Relaxed crystal structures

BaRuIrB2 (I-4m2), relaxed in r2SCAN:
{"group": "I-4m2", "cell": {"a": 4.006, "c": 11.218}, "sites": [["Ba", "2a", 0, 0, 0], ["Ir", "2c", 0, 0.5, 0.25], ["Ru", "2d", 0, 0.5, 0.75], ["B", "4e", 0, 0, 0.3063]]}

BaOsIrB2 (I-4m2), relaxed in r2SCAN:
{"group": "I-4m2", "cell": {"a": 4.014, "c": 11.265}, "sites": [["Ba", "2a", 0, 0, 0], ["Ir", "2c", 0, 0.5, 0.25], ["Os", "2d", 0, 0.5, 0.75], ["B", "4e", 0, 0, 0.3071]]}

Ba2Os3IrB4 (P-4m2), relaxed in r2SCAN:
{"group": "P-4m2", "cell": {"a": 4.039, "c": 11.215}, "sites": [["Ba", "2g", 0, 0.5, 0.2497], ["Ir", "1a", 0, 0, 0], ["Os", "1b", 0.5, 0.5, 0], ["Os", "1c", 0.5, 0.5, 0.5], ["Os", "1d", 0, 0, 0.5], ["B", "2g", 0, 0.5, 0.9456], ["B", "2g", 0, 0.5, 0.5523]]}

BaReIrB2 (I-4m2), relaxed in r2SCAN:
{"group": "I-4m2", "cell": {"a": 4.052, "c": 11.267}, "sites": [["Ba", "2a", 0, 0, 0], ["Ir", "2c", 0, 0.5, 0.25], ["Re", "2d", 0, 0.5, 0.75], ["B", "4e", 0, 0, 0.3053]]}

Ba2IrH5 (I4mm), relaxed in r2SCAN:
{"group": "I4mm", "cell": {"a": 5.634, "c": 8.257}, "sites": [["Ba", "4b", 0, 0.5, 0.245], ["Ir", "2a", 0, 0, 0.0007], ["H", "2a", 0, 0, 0.2171], ["H", "8c", 0.2113, 0.2113, 0.9924]]}

BaIr2BeB (I4mm), relaxed in r2SCAN:
{"group": "I4mm", "cell": {"a": 4.1, "c": 11.122}, "sites": [["Ba", "2a", 0, 0, 0], ["Ir", "4b", 0, 0.5, 0.2559], ["B", "2a", 0, 0, 0.2988], ["Be", "2a", 0, 0, 0.6843]]}

Ba2Os3IrB3C (Pmm2), relaxed in r2SCAN:
{"group": "Pmm2", "cell": {"a": 3.978, "b": 3.957, "c": 11.378}, "sites": [["Ba", "1b", 0, 0.5, 0.255], ["Ba", "1c", 0.5, 0, 0.7579], ["Ir", "1a", 0, 0, 0.0061], ["Os", "1d", 0.5, 0.5, 0.0031], ["Os", "1d", 0.5, 0.5, 0.5152], ["Os", "1a", 0, 0, 0.5022], ["B", "1b", 0, 0.5, 0.9439], ["B", "1c", 0.5, 0, 0.0663], ["C", "1b", 0, 0.5, 0.5567], ["B", "1c", 0.5, 0, 0.443]]}

BaOsIrP2 (I-4m2), relaxed in r2SCAN:
{"group": "I-4m2", "cell": {"a": 4.011, "c": 12.527}, "sites": [["Ba", "2a", 0, 0, 0], ["Ir", "2c", 0, 0.5, 0.25], ["Os", "2d", 0, 0.5, 0.75], ["P", "4e", 0, 0, 0.3461]]}

BaOsIrB2 (I-4m2), relaxed in r2SCANh:
{"group": "I-4m2", "cell": {"a": 4.028, "c": 11.173}, "sites": [["Ba", "2a", 0, 0, 0], ["Ir", "2c", 0, 0.5, 0.25], ["Os", "2d", 0, 0.5, 0.75], ["B", "4e", 0, 0, 0.3037]]}

BaOsIrB2 (Fdd2), relaxed in r2SCAN:
{"group": "Fdd2", "cell": {"a": 6.392, "b": 9.54, "c": 10.579}, "sites": [["Ba", "8a", 0, 0, 0], ["Ir", "8a", 0, 0, 0.3641], ["Os", "8a", 0, 0, 0.6319], ["B", "16b", 0.0051, 0.3299, 0]]}

BaOsIrB2 (Cccm), relaxed in r2SCAN:
{"group": "Cccm", "cell": {"a": 11.333, "b": 5.661, "c": 5.659}, "sites": [["Ba", "4e", 0.25, 0.25, 0], ["Ir", "4a", 0, 0, 0.25], ["Os", "4b", 0, 0.5, 0.25], ["B", "8l", 0.9414, 0.2549, 0]]}
